Relaxed structures from a DFT study of the aqueous equilibrium [Sc(H2O)7]³⁺ + C5H7O2⁻ ⇌ [Sc(C5H7O2)(H2O)5]²⁺ + 2 H2O; ligand, in any protonation state: acetylacetonate

They can include metastable forms and fragments. Learned potentials proposed many of the starting structures.

A dissolved species (5 C, 17 H, 7 O and 1 Sc atoms, charge +2, singlet), relaxed in B3LYP-D4 in a continuum of water:
30
pbc="F F F"
Sc 0.465 0.869 0.403
C -1.51 -2.989 1.294
C -1.016 -1.883 0.409
O -0.421 -0.91 0.998
C -1.206 -1.934 -0.981
C -0.756 -0.924 -1.845
C -0.982 -1.021 -3.325
O -0.136 0.122 -1.434
H -2.213 -2.571 2.034
H -0.66 -3.408 1.856
H -2.006 -3.787 0.727
H -1.723 -2.793 -1.406
H -1.553 -0.14 -3.661
H -0.009 -0.991 -3.841
H -1.519 -1.935 -3.605
O 1.473 2.72 1.273
O -0.777 2.502 -0.401
O 2.181 1.255 -0.951
O -0.707 1.396 2.213
O 2.071 -0.116 1.552
H 2.064 2.607 2.035
H 1.936 3.32 0.666
H -0.852 2.605 -1.363
H -0.754 3.395 -0.021
H 3.067 1.456 -0.609
H 2.299 0.658 -1.707
H -0.97 0.683 2.816
H -0.475 2.164 2.759
H 1.827 -0.714 2.276
H 2.865 0.363 1.84

A dissolved species (5 C, 19 H, 8 O and 1 Sc atoms, charge +2, singlet), relaxed in B3LYP-D4 in a continuum of water:
33
pbc="F F F"
Sc 0.532 -0.383 0.805
C 0.309 0.114 -3.618
C -0.163 0.251 -2.198
O 0.568 -0.302 -1.304
C -1.348 0.948 -1.907
C -1.871 1.058 -0.609
C -3.173 1.767 -0.369
O -1.298 0.564 0.426
H 1.32 0.545 -3.705
H 0.392 -0.957 -3.869
H -0.362 0.607 -4.331
H -1.906 1.389 -2.73
H -3.013 2.583 0.355
H -3.604 2.174 -1.292
H -3.887 1.064 0.091
O 0.535 -2.514 0.064
O -1.088 -1.474 2.033
O 1.3 1.744 0.372
O 1.542 -1.639 2.494
O 0.434 0.881 2.683
O 2.77 -0.566 0.435
H 0.998 -3.162 0.619
H 0.894 -2.612 -0.832
H -1.194 -2.426 1.874
H -1.947 -1.074 1.818
H 1.967 2.106 0.977
H 1.656 1.88 -0.52
H 0.995 -1.803 3.279
H 2.389 -1.307 2.833
H 0.114 0.431 3.481
H -0.088 1.697 2.614
H 3.092 -0.116 -0.362
H 3.133 -1.466 0.392

A dissolved species (5 C, 15 H, 6 O and 1 Sc atoms, charge +2, singlet), relaxed in B3LYP-D4 in a continuum of water:
27
pbc="F F F"
Sc 1.102 0.483 -0.421
C -1.936 -2.61 -1.056
C -1.298 -1.43 -0.388
O -0.178 -1.032 -0.885
C -1.909 -0.81 0.714
C -1.368 0.297 1.385
C -2.069 0.906 2.56
O -0.254 0.848 1.039
H -2.104 -2.374 -2.119
H -1.237 -3.463 -1.022
H -2.885 -2.892 -0.585
H -2.855 -1.213 1.071
H -2.274 1.968 2.347
H -1.398 0.876 3.434
H -3.007 0.389 2.797
O 0.201 2.075 -1.566
O 2.167 -0.005 -2.252
O 2.621 1.932 0.157
O 2.304 -0.827 0.807
H -0.375 2.739 -1.151
H 0.651 2.512 -2.309
H 2.04 -0.828 -2.751
H 3.047 0.337 -2.479
H 2.537 2.883 -0.022
H 3.221 1.837 0.915
H 1.985 -1.716 1.034
H 3.272 -0.881 0.745

A dissolved species (5 C, 17 H, 7 O and 1 Sc atoms, charge +2, singlet), relaxed in B3LYP-D4 in a continuum of water:
30
pbc="F F F"
Sc -0.142 0.187 -1.042
C 0.242 -2.88 2.126
C 0.245 -1.486 1.57
O 0.012 -1.378 0.313
C 0.492 -0.382 2.4
C 0.499 0.937 1.923
C 0.769 2.089 2.846
O 0.277 1.237 0.694
H 0.999 -3.481 1.596
H 0.447 -2.899 3.204
H -0.737 -3.345 1.928
H 0.685 -0.555 3.458
H 1.646 2.647 2.479
H -0.089 2.781 2.82
H 0.946 1.763 3.878
O -2.08 -0.842 -1.256
O 1.012 -1.379 -2.104
O -0.501 0.552 -3.265
O -1.491 1.949 -1.111
O 1.646 1.346 -1.607
H -2.126 -1.792 -1.062
H -2.66 -0.682 -2.018
H 0.982 -2.29 -1.772
H 1.073 -1.426 -3.072
H -0.762 1.439 -3.561
H -1.082 -0.066 -3.739
H -2.284 1.957 -1.671
H -1.74 2.351 -0.264
H 1.896 1.466 -2.537
H 1.827 2.186 -1.155

A dissolved species with 12 outer waters (5 C, 41 H, 19 O and 1 Sc atoms, charge +2, singlet), relaxed in B3LYP-D4 in a continuum of water:
66
pbc="F F F"
Sc -0.052 -0.574 -0.078
C -2.115 -4.354 1.172
C -1.678 -3.295 0.202
O -0.883 -2.399 0.656
C -2.124 -3.317 -1.129
C -1.701 -2.395 -2.094
C -2.166 -2.526 -3.517
O -0.9 -1.419 -1.842
H -2.601 -3.873 2.037
H -1.226 -4.882 1.554
H -2.803 -5.077 0.718
H -2.802 -4.112 -1.435
H -2.589 -1.567 -3.855
H -1.297 -2.743 -4.161
H -2.909 -3.324 -3.638
O 1.059 1.205 0.818
O -1.134 1.14 -0.894
O 1.613 -0.396 -1.503
O -1.462 -0.026 1.536
O 1.596 -1.536 1.042
H 1.967 0.984 1.128
H 1.185 1.946 0.164
H -0.789 1.568 -1.722
H -1.337 1.893 -0.275
H 2.377 0.214 -1.352
H 1.389 -0.324 -2.458
H -1.763 -0.758 2.093
H -1.212 0.718 2.148
H 1.325 -1.91 1.917
H 2.418 -1.016 1.192
O 1.555 3.155 -0.987
H 1.171 3.972 -0.598
H 1 2.943 -1.774
O -0.41 1.905 3.066
H 0.294 1.828 2.386
H -0.159 1.244 3.759
O 0.176 5.24 0.219
H 0.559 5.644 1.015
H -0.107 5.989 -0.331
O 0.528 -4.898 4.416
H 1.418 -5.28 4.35
H 0.344 -4.876 5.369
O 3.651 1.414 -1.153
H 4.291 1.557 -1.866
H 3.069 2.21 -1.13
O 0.173 -0.163 4.774
H 0.195 -0.982 4.222
H 1.042 -0.125 5.201
O -0.062 2.355 -3.051
H -0.677 2.916 -3.58
H 0.133 1.552 -3.583
O -1.718 3.223 0.746
H -1.504 2.927 1.649
H -1.087 3.956 0.572
O 0.266 -2.442 3.211
H -0.368 -2.577 2.476
H 0.377 -3.321 3.647
O 3.61 0.289 1.306
H 4.214 0.582 2.004
H 3.901 0.713 0.466
O 0.401 -0.185 -3.926
H 0.522 -0.712 -4.729
H -0.251 -0.667 -3.367
O -1.798 3.919 -4.502
H -2.654 4.028 -4.057
H -1.48 4.825 -4.642

A dissolved species with 12 outer waters (5 C, 43 H, 20 O and 1 Sc atoms, charge +2, singlet), relaxed in B3LYP-D4 in a continuum of water:
69
pbc="F F F"
Sc -0.351 -0.514 0.069
C -0.477 0.418 -4.33
C -0.969 0.435 -2.909
O -0.32 -0.28 -2.072
C -2.1 1.196 -2.566
C -2.679 1.182 -1.29
C -3.95 1.942 -1.035
O -2.194 0.53 -0.297
H 0.597 0.663 -4.347
H -0.583 -0.601 -4.735
H -1.028 1.118 -4.97
H -2.588 1.775 -3.348
H -3.796 2.648 -0.203
H -4.29 2.492 -1.922
H -4.738 1.239 -0.72
O -0.417 -2.593 -0.843
O -1.949 -1.73 1.175
O 0.436 1.625 -0.253
O 0.71 -1.793 1.813
O -0.493 0.613 1.981
O 1.87 -0.704 -0.392
H -0.033 -3.316 -0.294
H 0.056 -2.65 -1.708
H -2.527 -2.201 0.531
H -2.556 -1.143 1.678
H 1.112 1.917 0.418
H 0.921 1.678 -1.103
H 0.142 -1.782 2.614
H 1.543 -1.35 2.09
H -0.771 0.135 2.792
H -0.937 1.489 1.958
H 2.165 -0.088 -1.107
H 2.245 -1.595 -0.614
O 2.353 2.449 1.467
H 1.891 3.011 2.135
H 2.621 1.613 1.905
O -3.648 0.285 2.042
H -3.183 0.584 1.227
H -3.288 0.838 2.752
O 2.447 1.306 -2.12
H 3.097 1.943 -1.728
H 2.581 1.307 -3.078
O 0.791 4.089 3.01
H 0.617 3.815 3.923
H -0.026 3.856 2.513
O 2.886 -3.138 -1.03
H 3.829 -3.285 -0.866
H 2.398 -3.717 -0.399
O 3.934 3.069 -0.689
H 3.442 2.912 0.154
H 4.855 2.839 -0.493
O 1.118 -2.49 -3.121
H 1.903 -2.701 -2.575
H 0.929 -1.548 -2.946
O -1.271 3.178 1.39
H -2.169 3.488 1.204
H -0.888 2.917 0.528
O 2.971 -0.194 2.058
H 3.872 -0.506 2.227
H 2.815 -0.319 1.092
O -0.888 -1.171 4.02
H -0.49 -1.055 4.898
H -1.756 -1.575 4.179
O 1.095 -4.233 0.73
H 1.023 -3.466 1.349
H 0.917 -5.035 1.243
O -3.166 -2.95 -0.979
H -2.207 -3.002 -1.178
H -3.461 -3.87 -0.903
